Relaxed surfaces of AlVO4 (P3121)

Miller indices refer to the conventional cell with roughly a = 5.2 Å, c = 11.5 Å. A slab's termination, or an adsorbate's site, needn't be the most stable one. Unless it was free, the lattice is the bulk crystal's, which may come from another functional.

A (01-12) slab (9 Al, 36 O and 9 V atoms), relaxed in r2SCAN with the first 18 atoms held:
54
Lattice="5.2764 0 0 0 14.7484 0 0 0 26.0547" pbc="T T F"
O 1.471 11.49 11.602
O 4.122 4.105 11.652
Al 1.409 1.513 12.552
V 4.048 8.887 12.553
O 0.811 5.707 12.772
O 3.47 13.13 12.769
O 0.322 0.183 12.912
O 2.995 7.592 12.891
V 5.095 4.346 13.027
Al 2.458 11.72 13.027
O 0.322 8.508 13.142
O 2.995 1.1 13.164
O 0.811 2.985 13.283
O 3.47 10.31 13.286
Al 1.409 7.179 13.502
V 4.048 14.552 13.502
O 4.122 4.587 14.403
O 1.471 11.95 14.453
O 0.707 7.527 8.433
O 2.946 0.182 8.536
O 3.704 2.87 9.239
O 3.037 5.756 9.34
O 1.031 10.228 9.253
V 1.429 6.367 9.489
O 2.911 12.326 9.487
O 0.237 12.956 9.464
Al 3.951 13.742 9.484
O 0.423 5.007 9.611
V 3.054 1.375 9.781
Al 0.39 8.691 9.801
Al 4.07 4.448 9.917
V 1.378 11.76 9.928
O 4.125 0.363 10.654
O 1.685 1.619 10.793
O 1.296 7.476 10.79
O 4.261 9.028 10.828
O 4.261 14.412 15.226
O 1.296 1.215 15.265
O 1.685 7.073 15.262
O 4.125 8.329 15.401
Al 4.07 4.244 16.137
V 1.378 11.68 16.127
Al 0.39 0.001 16.254
V 3.054 7.317 16.274
O 0.423 3.684 16.444
V 1.429 2.325 16.566
Al 3.951 9.698 16.571
O 0.237 10.484 16.59
O 2.911 11.114 16.567
O 3.037 2.936 16.715
O 3.704 5.821 16.816
O 1.031 13.212 16.802
O 2.946 8.509 17.519
O 0.707 1.165 17.621

A (01-11) slab (18 Al, 72 O and 18 V atoms), relaxed in r2SCAN with the first 38 atoms held:
108
Lattice="10.5528 0 0 -2.6382 12.4449 0 0 0 27.3109" pbc="T T F"
Al -0.181 8.856 11.53
Al 5.096 8.856 11.53
O 0.832 10.28 11.689
O 6.108 10.28 11.689
O 4.122 3.638 12.269
O 9.399 3.638 12.269
O -2.316 11.964 12.346
O 2.96 11.964 12.346
Al 1.409 0.896 12.384
Al 6.686 0.896 12.384
V 1.41 11.432 12.801
V 6.686 11.432 12.801
O 2.995 0.325 12.851
O 8.272 0.325 12.851
O -1.168 8.665 12.962
O 4.109 8.665 12.962
O 0.811 2.096 13.508
O 6.087 2.096 13.508
V -0.182 3.472 13.655
V 5.095 3.472 13.655
O 0.811 4.849 13.803
O 6.087 4.849 13.803
O 1.471 10.724 14.349
O 6.747 10.724 14.349
O 2.995 6.62 14.46
O 8.272 6.62 14.46
V -1.228 7.958 14.51
V 4.048 7.958 14.51
Al 1.409 6.048 14.927
Al 6.686 6.048 14.927
O 4.122 3.307 15.042
O 9.399 3.307 15.042
O 0.322 7.425 14.965
O 5.598 7.425 14.965
O -1.806 9.109 15.622
O 3.47 9.109 15.622
Al 2.458 10.534 15.781
Al 7.734 10.534 15.781
O -1.792 8.821 7.531
O 4.019 8.9 7.505
O 8.345 0.866 8.143
O 1.17 1.981 8.199
O 0.488 10.242 8.21
O -2.097 11.375 8.516
V -1.214 9.849 8.586
V 4.281 10.111 8.645
O 5.833 10.688 8.598
Al 1.384 11.592 8.648
Al 4.023 7.536 8.688
O 3.097 11.33 8.695
Al 6.936 12.108 8.741
O 5.615 6.823 8.781
O 2.449 6.83 8.862
O 3.505 0.688 9.003
V 2.303 1.963 9.319
O 3.155 3.502 9.42
O 8.839 3.223 9.593
V 8.286 1.62 9.693
O 4.16 8.912 10.005
O 0.344 5.167 10.196
V 6.445 6.209 10.204
O -1.222 9.105 10.166
O 9.464 0.551 10.301
V 1.608 6.31 10.317
O 8.105 5.782 10.357
O 5.581 4.799 10.453
O 6.894 1.456 10.714
Al 3.904 4.322 10.721
Al 9.319 4.498 10.673
O 1.57 1.652 10.842
O 2.914 5.714 11.197
O 0.996 7.596 11.226
O 6.036 7.375 11.384
O 3.414 11.996 15.931
O 2.916 1.215 16.089
O -1.616 11.783 16.067
O 6.736 5.302 16.479
O 1.468 5.36 16.515
Al 3.926 2.587 16.571
Al 9.306 2.503 16.685
O 5.597 2.124 16.849
O 8.12 1.153 16.942
V 1.612 0.63 16.979
V 6.474 0.725 17.107
O 0.343 1.77 17.108
O 6.712 10.498 17.177
O 1.649 10.427 17.377
O 3.934 6.141 17.607
O 3.141 3.414 17.846
O 8.739 3.701 17.783
V 2.538 5.062 17.849
O 8.874 6.54 17.806
V 7.771 5.142 17.859
O 2.486 0.084 18.421
Al 4.54 7.468 18.415
Al -1.143 7.969 18.447
O 5.655 0.113 18.546
O 0.575 8.118 18.633
O 6.072 8.115 18.554
Al 1.425 11.853 18.644
V 6.864 9.69 18.702
V 1.787 9.277 18.765
O 3.314 8.587 18.972
O -1.972 9.329 19.002
O 6.87 5.172 19.176
O 1.832 5.401 19.232
O 6.222 10.571 19.847
O 1.456 10.5 19.862
